Relaxed structures: I4/mcm W5Si3(110) on Pbcm CaNb2O4(011)

2 cells of W5Si3(110) on 1 of CaNb2O4(011), with [001] along [100]; the film is strained by +2.5% and −2.5% in the plane and +0.3% along its normal. The learned potential PET-MAD placed the film on the substrate, for up to three pairs of terminations. DFT then relaxed up to 6 Å on each side of the interface, with the rest of the substrate held and the rest of the film rigid, and the same atoms of each slab alone.

The interface (18 Ca, 36 Nb, 72 O, 24 Si and 40 W atoms), relaxed in r2SCAN+rVV10:
190
Lattice="5.0485 0 0 0 13.2335 0 0 0 50.4" pbc="T T F"
Nb 1.052 8.273 6.561
O 2.551 9.468 6.815
O 2.396 2.607 6.911
O 4.961 6.601 7.03
O 0.094 13.199 7.217
Ca 4.145 11.046 7.529
Nb 1.603 1.139 7.732
Ca 3.916 4.113 7.7
Nb 3.308 7.687 7.753
O 0.011 8.864 8.276
O 2.623 12.652 8.313
O 0.068 2.28 8.436
O 2.511 5.844 8.396
Nb 0.798 6.939 8.983
Nb 4.295 0.459 9.068
O 2.594 1.583 9.555
O 2.465 8.124 9.583
O 5.008 5.131 9.717
O 0.041 11.792 9.657
Nb 3.324 6.325 10.313
Ca 0.951 9.709 10.334
Nb 1.746 12.972 10.292
Ca 0.986 2.998 10.375
O 5.015 7.542 10.871
O 0.053 0.903 10.961
O 2.567 11.141 11.011
O 2.48 4.555 11.055
Nb 0.813 5.731 11.632
Nb 4.241 12.262 11.587
O 2.592 0.203 12.173
O 2.487 6.858 12.191
O 5.01 3.856 12.312
O 0.039 10.449 12.36
Ca 4.082 1.771 12.942
Nb 3.311 5.041 12.923
Ca 4.082 8.311 12.905
Nb 1.738 11.658 12.923
O 5.01 6.226 13.535
O 0.039 12.867 13.487
O 2.487 3.224 13.655
O 2.592 9.879 13.674
Nb 0.804 4.359 14.212
Nb 4.245 11.056 14.252
O 2.457 5.536 14.79
O 2.561 12.191 14.809
O 0.039 9.188 14.929
O 5.01 2.548 14.977
Ca 0.966 0.41 15.522
Nb 3.311 3.757 15.541
Nb 1.738 10.373 15.541
Ca 0.966 7.104 15.559
O 5.01 4.966 16.104
O 0.039 11.559 16.152
O 2.457 1.978 16.291
O 2.561 8.556 16.273
Nb 4.245 9.691 16.829
Nb 0.804 3.154 16.869
O 2.487 4.289 17.426
O 2.592 10.868 17.407
O 5.01 1.287 17.546
O 0.039 7.88 17.595
Ca 4.082 5.742 18.139
Nb 3.311 2.472 18.158
Nb 1.738 9.089 18.158
Ca 4.082 12.436 18.177
O 0.039 10.298 18.721
O 5.01 3.657 18.77
O 2.487 0.655 18.89
O 2.592 7.31 18.908
Nb 0.804 1.79 19.447
Nb 4.245 8.486 19.486
O 2.457 2.966 20.024
O 2.561 9.621 20.043
O 0.039 6.619 20.163
O 5.01 13.212 20.212
Nb 3.311 1.188 20.775
Ca 0.966 4.534 20.794
Nb 1.738 7.804 20.775
Ca 0.966 11.074 20.756
O 5.01 2.397 21.338
O 0.039 8.989 21.387
O 2.561 5.987 21.507
O 2.457 12.642 21.526
Nb 0.804 0.585 22.103
Nb 4.245 7.122 22.064
O 2.592 8.299 22.641
O 2.487 1.72 22.66
O 0.039 5.311 22.829
O 5.01 11.951 22.78
Ca 4.082 3.173 23.373
Nb 1.738 6.52 23.392
Ca 4.082 9.867 23.411
Nb 3.311 13.136 23.392
O 5.01 1.088 24.004
O 0.039 7.729 23.955
O 2.592 4.741 24.143
O 2.487 11.319 24.124
Nb 4.239 5.903 24.741
Nb 0.81 12.47 24.657
O 2.466 0.424 25.228
O 2.552 7.017 25.318
O 0.032 4.037 25.431
O 5.025 10.654 25.394
Ca 0.993 1.951 26.042
Ca 0.987 8.513 26.012
Nb 3.326 11.884 25.965
Nb 1.73 5.189 26.064
O 5.02 13.094 26.533
O 0.031 6.375 26.642
O 2.471 10.137 26.682
O 2.549 3.379 26.859
Nb 4.227 4.487 27.346
Nb 0.812 11.276 27.261
O 2.507 12.417 27.816
O 4.998 9.422 27.942
O 0.052 2.755 28.014
O 2.549 5.569 27.989
Ca 3.981 7.341 28.528
Ca 4.072 0.724 28.559
Nb 3.317 10.63 28.554
Nb 1.585 3.867 28.811
O 2.452 8.862 28.991
O 5.002 11.683 29.049
O 4.969 5.095 29.188
O 2.329 2.023 29.302
Nb 0.966 9.852 29.81
W 2.234 1.65 31.196
W 4.832 5.388 31.166
Si 4.808 0.089 31.311
Si 2.276 6.811 31.272
W 2.282 11.974 31.379
W 4.779 8.044 31.48
W 2.249 4.369 32.053
W 4.79 2.481 32.162
W 4.692 10.96 32.189
W 2.331 9.176 32.255
W 0.968 0.184 33.637
W 3.504 0.157 33.6
Si 2.284 2.393 33.595
Si 4.759 4.537 33.556
W 1.038 6.728 33.642
W 3.54 6.746 33.632
Si 4.887 8.996 33.694
Si 2.164 11.181 33.674
W 2.269 4.44 34.946
W 4.785 2.511 34.955
W 2.267 9.091 34.98
W 4.776 11.075 34.989
Si 4.761 0.174 35.887
Si 2.28 6.764 35.901
W 2.267 1.508 35.985
W 4.793 5.419 35.979
W 4.791 8.098 36.013
W 2.264 12.074 36.001
Si 1.004 3.467 37.01
Si 3.529 3.466 37.01
Si 1.005 10.083 37.01
Si 3.529 10.084 37.01
W 4.792 1.489 38.024
W 2.267 5.446 38.023
W 2.267 8.106 38.024
W 4.792 12.062 38.023
Si 2.267 0.16 38.137
Si 4.791 6.777 38.137
W 2.269 2.499 39.036
W 4.792 4.437 39.036
W 4.793 9.115 39.036
W 2.268 11.054 39.036
W 1.007 0.159 40.373
W 3.527 0.161 40.376
Si 4.795 2.394 40.415
Si 2.264 4.543 40.415
W 1.003 6.778 40.376
W 3.531 6.776 40.373
Si 2.271 9.011 40.415
Si 4.788 11.159 40.415
W 2.267 2.456 41.8
W 4.788 4.48 41.801
W 4.791 9.073 41.8
W 2.264 11.097 41.801
W 4.784 1.508 42.744
W 2.268 5.432 42.745
W 2.259 8.125 42.744
W 4.792 12.049 42.745
Si 2.261 0.159 42.791
Si 4.785 6.776 42.791
Si 0.997 3.469 43.854
Si 3.523 3.472 43.861
Si 0.998 10.088 43.861
Si 3.521 10.086 43.854

The slab of Pbcm CaNb2O4(011) alone (18 Ca, 36 Nb and 72 O atoms), relaxed in r2SCAN+rVV10:
126
Lattice="5.0485 0 0 0 13.2335 0 0 0 38.4" pbc="T T F"
Nb 1.052 8.273 7.6
O 2.551 9.468 7.854
O 2.396 2.607 7.95
O 4.961 6.601 8.069
O 0.094 13.199 8.256
Ca 4.145 11.046 8.568
Ca 3.916 4.113 8.739
Nb 1.603 1.139 8.771
Nb 3.308 7.687 8.792
O 0.011 8.864 9.315
O 2.511 5.844 9.435
O 2.623 12.652 9.352
O 0.068 2.28 9.475
Nb 0.798 6.939 10.022
Nb 4.295 0.459 10.107
O 2.594 1.583 10.594
O 2.465 8.124 10.622
O 0.041 11.792 10.696
O 5.008 5.131 10.756
Nb 1.746 12.972 11.331
Ca 0.986 2.998 11.414
Nb 3.324 6.325 11.352
Ca 0.951 9.709 11.373
O 5.015 7.542 11.91
O 0.053 0.903 12
O 2.567 11.141 12.05
O 2.48 4.555 12.094
Nb 4.241 12.262 12.626
Nb 0.813 5.731 12.671
O 2.592 0.203 13.212
O 2.487 6.858 13.23
O 5.01 3.856 13.351
O 0.039 10.449 13.399
Ca 4.082 8.311 13.944
Ca 4.082 1.771 13.981
Nb 3.311 5.041 13.963
Nb 1.738 11.658 13.963
O 0.039 12.867 14.526
O 5.01 6.226 14.574
O 2.487 3.224 14.694
O 2.592 9.879 14.713
Nb 0.804 4.359 15.251
Nb 4.245 11.056 15.291
O 2.457 5.536 15.829
O 2.561 12.191 15.848
O 5.01 2.548 16.016
O 0.039 9.188 15.968
Ca 0.966 0.41 16.561
Nb 3.311 3.757 16.58
Ca 0.966 7.104 16.599
Nb 1.738 10.373 16.58
O 5.01 4.966 17.143
O 0.039 11.559 17.192
O 2.457 1.978 17.33
O 2.561 8.556 17.311
Nb 0.804 3.154 17.908
Nb 4.245 9.691 17.869
O 2.592 10.868 18.446
O 2.487 4.289 18.465
O 5.01 1.287 18.585
O 0.039 7.88 18.634
Nb 3.311 2.472 19.197
Ca 4.082 5.742 19.178
Nb 1.738 9.089 19.197
Ca 4.082 12.436 19.216
O 5.01 3.657 19.809
O 0.039 10.298 19.76
O 2.487 0.655 19.929
O 2.592 7.31 19.948
Nb 0.804 1.79 20.486
Nb 4.245 8.486 20.525
O 2.457 2.966 21.063
O 2.561 9.621 21.082
O 0.039 6.619 21.202
O 5.01 13.212 21.251
Nb 3.311 1.188 21.814
Ca 0.966 4.534 21.833
Nb 1.738 7.804 21.814
Ca 0.966 11.074 21.795
O 5.01 2.397 22.377
O 0.039 8.989 22.426
O 2.561 5.987 22.546
O 2.457 12.642 22.565
Nb 0.804 0.585 23.142
Nb 4.245 7.122 23.103
O 2.487 1.72 23.699
O 2.592 8.299 23.68
O 5.01 11.951 23.819
O 0.039 5.311 23.868
Ca 4.082 3.173 24.412
Nb 1.738 6.52 24.431
Ca 4.082 9.867 24.45
Nb 3.311 13.136 24.431
O 5.01 1.088 25.043
O 0.039 7.729 24.994
O 2.592 4.741 25.182
O 2.487 11.319 25.163
Nb 0.808 12.452 25.72
Nb 4.236 5.918 25.763
O 2.466 0.393 26.293
O 2.553 7.05 26.331
O 0.041 4.055 26.396
O 5.019 10.643 26.478
Ca 0.977 1.959 26.982
Ca 0.955 8.493 27.037
Nb 3.327 11.855 27.046
Nb 1.732 5.223 27.06
O 5.013 13.059 27.617
O 0.021 6.409 27.679
O 2.554 3.375 27.799
O 2.47 10.066 27.782
Nb 4.27 4.495 28.307
Nb 0.803 11.254 28.368
O 0.084 2.69 28.917
O 2.611 5.577 29.022
O 2.53 12.376 28.953
O 5.026 9.378 29.052
Nb 1.62 3.803 29.637
Nb 3.332 10.54 29.627
Ca 3.925 0.835 29.703
Ca 4.088 7.18 29.787
O 0.05 4.995 30.11
O 4.963 11.666 30.254
O 2.417 8.73 30.441
O 2.454 2.397 30.516
Nb 0.968 9.903 30.836

The strained slab of I4/mcm W5Si3(110) alone (24 Si and 40 W atoms), relaxed in r2SCAN+rVV10:
64
Lattice="5.0485 0 0 0 13.2335 0 0 0 25.92" pbc="T T F"
Si 4.828 0.19 6.58
Si 2.303 6.806 6.58
W 2.303 1.481 6.862
W 4.828 5.514 6.862
W 4.828 8.098 6.862
W 2.304 12.131 6.862
W 4.829 2.551 7.622
W 2.303 4.444 7.622
W 2.304 9.168 7.622
W 4.827 11.061 7.622
W 1.027 0.19 9.04
W 3.582 0.189 9.04
W 1.057 6.806 9.04
W 3.551 6.806 9.04
Si 2.306 2.435 9.075
Si 4.827 4.561 9.076
Si 4.83 9.051 9.075
Si 2.303 11.177 9.076
W 4.828 2.516 10.409
W 2.304 4.479 10.409
W 2.304 9.133 10.409
W 4.828 11.096 10.409
Si 4.828 0.189 11.327
Si 2.304 6.806 11.327
W 2.304 1.527 11.42
W 4.828 5.468 11.421
W 4.828 8.143 11.42
W 2.304 12.085 11.421
Si 1.041 3.497 12.45
Si 3.566 3.496 12.449
Si 1.042 10.113 12.449
Si 3.566 10.114 12.45
W 4.828 1.519 13.464
W 2.304 5.476 13.463
W 2.304 8.136 13.464
W 4.828 12.092 13.463
Si 2.304 0.19 13.577
Si 4.828 6.807 13.577
W 2.306 2.529 14.476
W 4.829 4.467 14.476
W 4.83 9.145 14.476
W 2.305 11.084 14.476
W 1.044 0.189 15.813
W 3.564 0.191 15.816
W 1.04 6.808 15.816
W 3.568 6.806 15.813
Si 4.832 2.424 15.855
Si 2.3 4.573 15.855
Si 2.308 9.041 15.855
Si 4.825 11.189 15.855
W 2.304 2.486 17.24
W 4.825 4.51 17.241
W 4.828 9.103 17.24
W 2.301 11.127 17.241
Si 2.298 0.189 18.231
W 4.821 1.538 18.184
W 2.305 5.462 18.185
Si 4.822 6.806 18.231
W 2.296 8.155 18.184
W 4.829 12.079 18.185
Si 1.034 3.499 19.294
Si 3.559 3.502 19.301
Si 1.035 10.118 19.301
Si 3.558 10.116 19.294

The interface (18 Ca, 36 Nb, 72 O, 24 Si and 40 W atoms), relaxed in r2SCAN+rVV10:
190
Lattice="5.0485 0 0 0 13.2335 0 0 0 51.2" pbc="T T F"
Nb 4.106 1.458 6.87
O 2.727 2.743 7.199
O 2.933 9.247 7.223
O 0.102 13.082 7.533
O 4.852 6.518 7.647
Ca 4.219 10.898 7.998
Nb 1.803 0.999 8.109
Ca 4.03 4.421 8.149
Nb 3.43 7.769 8.2
O 0.068 2.232 8.6
O 2.456 5.955 8.776
O 4.973 8.839 8.914
O 2.637 12.461 8.869
Nb 4.286 0.411 9.46
Nb 0.741 6.956 9.462
O 2.596 1.554 9.967
O 2.418 8.133 9.969
O 0.065 11.79 10.124
O 4.994 5.129 10.171
Ca 0.961 2.989 10.718
Nb 1.765 12.951 10.746
Nb 3.298 6.341 10.755
Ca 0.959 9.71 10.792
O 5.005 7.534 11.345
O 0.058 0.911 11.358
O 2.461 4.544 11.486
O 2.582 11.137 11.481
Nb 4.25 12.267 12.035
Nb 0.806 5.721 12.079
O 2.592 0.203 12.617
O 2.487 6.858 12.635
O 5.01 3.856 12.755
O 0.039 10.449 12.804
Ca 4.082 8.311 13.348
Ca 4.082 1.771 13.386
Nb 3.311 5.041 13.367
Nb 1.738 11.658 13.367
O 0.039 12.867 13.931
O 5.01 6.226 13.979
O 2.487 3.224 14.099
O 2.592 9.879 14.118
Nb 0.804 4.359 14.656
Nb 4.245 11.056 14.695
O 2.457 5.536 15.234
O 2.561 12.191 15.253
O 5.01 2.548 15.421
O 0.039 9.188 15.373
Ca 0.966 0.41 15.966
Nb 3.311 3.757 15.985
Ca 0.966 7.104 16.003
Nb 1.738 10.373 15.985
O 5.01 4.966 16.548
O 0.039 11.559 16.596
O 2.457 1.978 16.735
O 2.561 8.556 16.716
Nb 0.804 3.154 17.313
Nb 4.245 9.691 17.273
O 2.487 4.289 17.87
O 2.592 10.868 17.851
O 5.01 1.287 17.99
O 0.039 7.88 18.038
Nb 3.311 2.472 18.602
Ca 4.082 5.742 18.583
Nb 1.738 9.089 18.602
Ca 4.082 12.436 18.62
O 5.01 3.657 19.213
O 0.039 10.298 19.165
O 2.487 0.655 19.334
O 2.592 7.31 19.352
Nb 0.804 1.79 19.891
Nb 4.245 8.486 19.93
O 2.457 2.966 20.468
O 2.561 9.621 20.487
O 0.039 6.619 20.607
O 5.01 13.212 20.656
Nb 3.311 1.188 21.219
Ca 0.966 4.534 21.238
Nb 1.738 7.804 21.219
Ca 0.966 11.074 21.2
O 5.01 2.397 21.782
O 0.039 8.989 21.831
O 2.561 5.987 21.951
O 2.457 12.642 21.97
Nb 0.804 0.585 22.547
Nb 4.245 7.122 22.508
O 2.487 1.72 23.104
O 2.592 8.299 23.085
O 5.01 11.951 23.224
O 0.039 5.311 23.273
Ca 4.082 3.173 23.817
Nb 1.738 6.52 23.836
Nb 3.311 13.136 23.836
Ca 4.082 9.867 23.855
O 5.01 1.088 24.448
O 0.039 7.729 24.399
O 2.592 4.741 24.587
O 2.487 11.319 24.568
Nb 4.239 5.928 25.137
Nb 0.802 12.444 25.147
O 2.455 0.371 25.738
O 2.554 7.077 25.691
O 0.035 4.047 25.785
O 4.999 10.635 25.927
Nb 1.722 5.262 26.407
Ca 0.965 1.983 26.488
Ca 0.972 8.513 26.465
Nb 3.296 11.814 26.505
O 0.031 6.445 27.012
O 4.999 13.03 27.034
O 2.521 3.473 27.148
O 2.426 10.064 27.348
Nb 4.224 4.561 27.662
Nb 0.776 11.233 27.853
O 2.588 5.776 28.233
O 2.495 12.276 28.438
O 0.039 2.788 28.473
O 4.964 9.454 28.482
Ca 3.995 0.694 28.991
Nb 1.715 4.06 29.027
Ca 4.22 7.288 29.042
Nb 3.399 10.53 29.232
O 5.038 5.116 29.449
O 2.58 2.363 29.604
O 4.983 11.819 29.673
O 2.663 8.711 29.814
Nb 4.029 3.504 30.375
W 2.62 8.377 31.71
W 0.116 12.094 31.674
Si 2.617 0.26 31.788
Si 0.146 6.799 31.793
W 2.643 5.476 31.914
W 0.168 1.491 31.974
W 2.653 11.066 32.577
W 2.614 2.65 32.746
W 0.154 9.177 32.694
W 0.254 4.466 32.755
W 3.897 0.206 34.135
W 1.418 6.87 34.121
W 3.954 6.888 34.128
Si 2.665 9.097 34.116
Si 0.154 11.247 34.066
W 1.395 0.219 34.151
Si 0.055 2.465 34.19
Si 2.772 4.645 34.19
W 2.662 2.555 35.486
W 0.158 4.542 35.511
W 0.14 9.221 35.474
W 2.657 11.146 35.464
Si 2.661 0.234 36.413
Si 0.15 6.879 36.396
W 0.134 1.568 36.511
W 2.671 5.544 36.51
W 2.666 8.21 36.499
W 0.131 12.122 36.493
Si 1.403 3.551 37.522
Si 3.926 3.552 37.522
Si 1.402 10.169 37.522
Si 3.927 10.168 37.522
W 2.665 1.574 38.537
W 0.141 5.531 38.536
W 0.141 8.191 38.537
W 2.665 12.147 38.536
Si 0.14 0.245 38.65
Si 2.664 6.862 38.65
W 0.142 2.584 39.548
W 2.665 4.522 39.548
W 2.666 9.2 39.548
W 0.141 11.139 39.548
W 1.401 0.246 40.889
W 3.929 0.244 40.886
Si 2.668 2.479 40.928
Si 0.137 4.628 40.928
W 1.404 6.861 40.886
W 3.925 6.863 40.889
Si 0.144 9.096 40.928
Si 2.661 11.244 40.928
W 0.14 2.541 42.313
W 2.661 4.565 42.314
W 2.664 9.158 42.313
W 0.137 11.182 42.314
Si 0.134 0.245 43.303
W 2.657 1.593 43.257
W 0.141 5.517 43.258
Si 2.658 6.861 43.303
W 0.133 8.21 43.257
W 2.666 12.134 43.258
Si 1.396 3.557 44.374
Si 3.919 3.554 44.366
Si 1.394 10.171 44.366
Si 3.92 10.174 44.374

The slab of Pbcm CaNb2O4(011) alone (18 Ca, 36 Nb and 72 O atoms), relaxed in r2SCAN+rVV10:
126
Lattice="5.0485 0 0 0 13.2335 0 0 0 38.4" pbc="T T F"
Nb 4.106 1.458 7.466
O 2.727 2.743 7.794
O 2.933 9.247 7.818
O 0.102 13.082 8.128
O 4.852 6.518 8.243
Ca 4.219 10.898 8.593
Nb 1.803 0.999 8.704
Ca 4.03 4.421 8.744
Nb 3.43 7.769 8.795
O 0.068 2.232 9.195
O 2.456 5.955 9.371
O 4.973 8.839 9.509
O 2.637 12.461 9.464
Nb 4.286 0.411 10.056
Nb 0.741 6.956 10.058
O 2.596 1.554 10.562
O 2.418 8.133 10.564
O 0.065 11.79 10.719
O 4.994 5.129 10.767
Ca 0.961 2.989 11.313
Nb 3.298 6.341 11.35
Nb 1.765 12.951 11.342
Ca 0.959 9.71 11.387
O 5.005 7.534 11.94
O 0.058 0.911 11.954
O 2.461 4.544 12.082
O 2.582 11.137 12.076
Nb 4.25 12.267 12.631
Nb 0.806 5.721 12.674
O 2.592 0.203 13.212
O 2.487 6.858 13.231
O 5.01 3.856 13.351
O 0.039 10.449 13.399
Ca 4.082 8.311 13.944
Ca 4.082 1.771 13.982
Nb 3.311 5.041 13.963
Nb 1.738 11.658 13.963
O 0.039 12.867 14.526
O 5.01 6.226 14.575
O 2.487 3.224 14.695
O 2.592 9.879 14.713
Nb 0.804 4.359 15.252
Nb 4.245 11.056 15.291
O 2.457 5.536 15.829
O 2.561 12.191 15.848
O 5.01 2.548 16.017
O 0.039 9.188 15.968
Ca 0.966 0.41 16.561
Nb 3.311 3.757 16.58
Ca 0.966 7.104 16.599
Nb 1.738 10.373 16.58
O 5.01 4.966 17.143
O 0.039 11.559 17.192
O 2.457 1.978 17.331
O 2.561 8.556 17.312
Nb 0.804 3.154 17.908
Nb 4.245 9.691 17.869
O 2.592 10.868 18.446
O 2.487 4.289 18.465
O 5.01 1.287 18.585
O 0.039 7.88 18.634
Nb 3.311 2.472 19.197
Ca 4.082 5.742 19.178
Nb 1.738 9.089 19.197
Ca 4.082 12.436 19.216
O 5.01 3.657 19.809
O 0.039 10.298 19.76
O 2.487 0.655 19.929
O 2.592 7.31 19.948
Nb 0.804 1.79 20.486
Nb 4.245 8.486 20.525
O 2.457 2.966 21.063
O 2.561 9.621 21.082
O 0.039 6.619 21.202
O 5.01 13.212 21.251
Nb 3.311 1.188 21.814
Ca 0.966 4.534 21.833
Nb 1.738 7.804 21.814
Ca 0.966 11.074 21.795
O 5.01 2.397 22.377
O 0.039 8.989 22.426
O 2.561 5.987 22.546
O 2.457 12.642 22.565
Nb 0.804 0.585 23.142
Nb 4.245 7.122 23.103
O 2.487 1.72 23.699
O 2.592 8.299 23.681
O 5.01 11.951 23.819
O 0.039 5.311 23.868
Ca 4.082 3.173 24.412
Nb 1.738 6.52 24.431
Nb 3.311 13.136 24.431
Ca 4.082 9.867 24.45
O 5.01 1.088 25.043
O 0.039 7.729 24.994
O 2.592 4.741 25.182
O 2.487 11.319 25.163
Nb 0.803 12.46 25.721
Nb 4.249 5.915 25.758
O 2.45 0.405 26.311
O 2.565 7.047 26.31
O 0.054 4.043 26.439
O 5.002 10.65 26.443
Ca 0.952 8.493 27.011
Nb 3.299 11.841 27.043
Ca 0.962 1.97 27.091
Nb 1.752 5.236 27.054
O 4.992 13.063 27.62
O 0.051 6.414 27.654
O 2.574 3.404 27.827
O 2.427 10.048 27.821
Nb 4.28 4.562 28.334
Nb 0.746 11.221 28.356
O 2.637 5.751 28.928
O 4.959 9.357 28.884
O 2.462 12.261 29.009
O 0.09 2.768 29.186
Ca 4.026 0.519 29.646
Nb 3.412 10.414 29.614
Nb 1.792 3.986 29.701
Ca 4.183 7.307 29.821
O 4.869 11.673 30.147
O 0.105 5.169 30.186
O 2.825 2.247 30.615
O 2.976 8.975 30.676
Nb 4.19 3.518 30.944

The interface (18 Ca, 36 Nb, 72 O, 24 Si and 40 W atoms), relaxed in r2SCAN+rVV10:
190
Lattice="5.0485 0 0 0 13.2335 0 0 0 51.2" pbc="T T F"
Nb 1.052 8.273 6.829
O 2.551 9.468 7.083
O 2.396 2.607 7.18
O 4.961 6.601 7.298
O 0.094 13.199 7.485
Ca 4.145 11.046 7.797
Nb 1.603 1.139 8.001
Ca 3.916 4.113 7.969
Nb 3.308 7.687 8.021
O 0.011 8.864 8.544
O 2.623 12.652 8.581
O 0.068 2.28 8.704
O 2.511 5.844 8.664
Nb 4.295 0.459 9.336
Nb 0.798 6.939 9.252
O 2.594 1.583 9.823
O 2.465 8.124 9.851
O 0.041 11.792 9.925
O 5.008 5.131 9.985
Ca 0.986 2.998 10.643
Nb 3.324 6.325 10.581
Ca 0.951 9.709 10.602
Nb 1.746 12.972 10.56
O 5.015 7.542 11.139
O 0.053 0.903 11.229
O 2.48 4.555 11.324
O 2.567 11.141 11.279
Nb 0.813 5.731 11.9
Nb 4.241 12.262 11.855
O 2.592 0.203 12.441
O 2.487 6.858 12.46
O 5.01 3.856 12.58
O 0.039 10.449 12.628
Ca 4.082 1.771 13.21
Nb 3.311 5.041 13.192
Ca 4.082 8.311 13.173
Nb 1.738 11.658 13.192
O 5.01 6.226 13.803
O 0.039 12.867 13.755
O 2.487 3.224 13.924
O 2.592 9.879 13.942
Nb 0.804 4.359 14.481
Nb 4.245 11.056 14.52
O 2.457 5.536 15.058
O 2.561 12.191 15.077
O 5.01 2.548 15.246
O 0.039 9.188 15.197
Ca 0.966 0.41 15.79
Nb 3.311 3.757 15.809
Ca 0.966 7.104 15.828
Nb 1.738 10.373 15.809
O 5.01 4.966 16.372
O 0.039 11.559 16.421
O 2.561 8.556 16.541
O 2.457 1.978 16.559
Nb 0.804 3.154 17.137
Nb 4.245 9.691 17.098
O 2.487 4.289 17.694
O 2.592 10.868 17.675
O 5.01 1.287 17.814
O 0.039 7.88 17.863
Nb 3.311 2.472 18.426
Ca 4.082 5.742 18.407
Nb 1.738 9.089 18.426
Ca 4.082 12.436 18.445
O 5.01 3.657 19.038
O 0.039 10.298 18.989
O 2.487 0.655 19.158
O 2.592 7.31 19.177
Nb 0.804 1.79 19.715
Nb 4.245 8.486 19.754
O 2.457 2.966 20.292
O 2.561 9.621 20.311
O 0.039 6.619 20.431
O 5.01 13.212 20.48
Nb 3.311 1.188 21.043
Nb 1.738 7.804 21.043
Ca 0.966 11.074 21.024
Ca 0.966 4.534 21.062
O 5.01 2.397 21.606
O 0.039 8.989 21.655
O 2.561 5.987 21.775
O 2.457 12.642 21.794
Nb 4.245 7.122 22.332
Nb 0.804 0.585 22.371
O 2.487 1.72 22.928
O 2.592 8.299 22.91
O 5.01 11.951 23.048
O 0.039 5.311 23.097
Ca 4.082 3.173 23.641
Nb 1.738 6.52 23.66
Ca 4.082 9.867 23.679
Nb 3.311 13.136 23.66
O 0.039 7.729 24.223
O 5.01 1.088 24.272
O 2.592 4.741 24.411
O 2.487 11.319 24.392
Nb 0.813 12.461 24.939
Nb 4.232 5.909 25.005
O 2.465 0.414 25.501
O 2.542 7.027 25.566
O 0.013 4.042 25.68
O 5.032 10.651 25.688
Ca 0.949 1.929 26.295
Nb 1.713 5.208 26.291
Ca 0.973 8.524 26.275
Nb 3.336 11.879 26.252
O 5.027 13.076 26.828
O 0.021 6.386 26.91
O 2.483 10.106 26.986
O 2.518 3.385 27.07
Nb 4.196 4.487 27.607
Nb 0.841 11.277 27.574
O 2.542 12.43 28.107
O 0.018 2.733 28.231
O 2.535 5.634 28.199
O 0.012 9.403 28.236
Nb 3.36 10.634 28.821
Nb 1.548 3.931 28.905
Ca 4.105 7.243 28.904
Ca 4.057 0.729 29.038
O 5.016 11.73 29.375
O 4.986 5.085 29.513
O 2.509 8.793 29.5
O 2.105 1.841 29.84
Nb 0.821 9.911 30.207
Si 3.499 9.228 30.943
Si 1.257 2.672 31.072
W 5.002 4.83 31.581
Si 2.424 6.168 31.852
Si 0.018 12.662 31.915
W 2.524 0.752 32.009
W 2.518 11.393 32.012
W 4.956 7.482 32.066
W 4.885 1.795 32.825
W 2.583 3.833 32.832
W 2.327 8.463 32.943
W 4.984 10.38 32.959
Si 5.017 3.914 34.161
W 3.706 6.118 34.234
Si 2.437 1.768 34.264
W 1.195 6.116 34.262
Si 4.923 8.349 34.345
Si 2.405 10.523 34.314
W 1.19 12.765 34.299
W 3.73 12.754 34.308
W 4.969 1.86 35.616
W 2.442 3.796 35.642
W 2.445 8.441 35.665
W 4.957 10.44 35.66
Si 2.467 6.107 36.537
Si 4.986 12.762 36.563
W 2.447 0.826 36.659
W 4.967 4.782 36.654
W 4.971 7.442 36.659
W 2.442 11.398 36.654
Si 1.183 2.805 37.672
Si 3.707 2.804 37.672
Si 1.182 9.421 37.672
Si 3.707 9.421 37.672
W 4.97 0.826 38.686
W 2.445 4.782 38.687
W 2.445 7.442 38.686
W 4.969 11.399 38.687
Si 4.969 6.111 38.8
Si 2.445 12.727 38.8
W 2.45 1.828 39.702
W 4.967 3.778 39.701
W 4.974 8.445 39.702
W 2.443 10.395 39.701
W 1.173 6.124 41.05
W 3.717 6.098 41.048
W 1.193 12.714 41.048
W 3.698 12.741 41.05
Si 4.952 1.732 41.051
Si 2.464 3.874 41.052
Si 2.428 8.348 41.051
Si 4.988 10.491 41.052
W 2.335 1.822 42.481
W 0.037 3.782 42.483
W 4.859 8.439 42.481
W 2.561 10.399 42.483
W 4.955 0.841 43.342
W 2.468 4.76 43.342
W 2.431 7.458 43.342
W 4.992 11.377 43.342
Si 4.973 6.111 43.466
Si 2.449 12.728 43.466
Si 3.709 2.802 44.401
Si 1.185 9.418 44.401

The strained slab of I4/mcm W5Si3(110) alone (24 Si and 40 W atoms), relaxed in r2SCAN+rVV10:
64
Lattice="5.0485 0 0 0 13.2335 0 0 0 26.88" pbc="T T F"
Si 1.169 2.838 6.727
Si 3.693 9.455 6.727
Si 2.432 6.146 7.606
Si 4.957 12.763 7.606
W 2.421 0.895 7.801
W 4.965 4.781 7.801
W 4.946 7.512 7.801
W 2.441 11.398 7.801
W 4.827 1.888 8.621
W 2.559 3.787 8.622
W 2.302 8.505 8.621
W 0.035 10.404 8.622
W 1.185 6.139 10.027
W 3.676 6.153 10.027
W 1.152 12.77 10.027
W 3.71 12.756 10.027
Si 2.403 1.759 10.073
Si 4.985 3.915 10.072
Si 4.927 8.376 10.073
Si 2.461 10.532 10.072
W 4.956 1.852 11.403
W 2.432 3.824 11.403
W 2.432 8.468 11.403
W 4.956 10.441 11.403
Si 2.431 6.146 12.315
Si 4.955 12.763 12.315
W 2.434 0.86 12.425
W 4.953 4.816 12.42
W 4.958 7.477 12.425
W 2.429 11.433 12.42
Si 1.169 2.839 13.437
Si 3.693 2.838 13.438
Si 1.169 9.455 13.438
Si 3.694 9.456 13.437
W 4.956 0.86 14.451
W 2.432 4.816 14.452
W 2.432 7.477 14.451
W 4.956 11.433 14.452
Si 4.955 6.145 14.565
Si 2.431 12.762 14.565
W 2.437 1.862 15.467
W 4.954 3.812 15.466
W 4.961 8.479 15.467
W 2.429 10.429 15.466
Si 4.938 1.766 16.817
Si 2.45 3.909 16.817
W 3.704 6.132 16.814
W 1.16 6.158 16.815
Si 2.414 8.383 16.817
Si 4.975 10.525 16.817
W 1.18 12.749 16.814
W 3.684 12.775 16.815
W 2.321 1.857 18.246
W 0.023 3.816 18.249
W 4.846 8.473 18.246
W 2.547 10.433 18.249
W 4.942 0.875 19.108
W 2.454 4.794 19.107
W 2.418 7.492 19.108
W 4.979 11.411 19.107
Si 4.96 6.145 19.231
Si 2.436 12.762 19.231
Si 3.696 2.836 20.167
Si 1.171 9.453 20.167
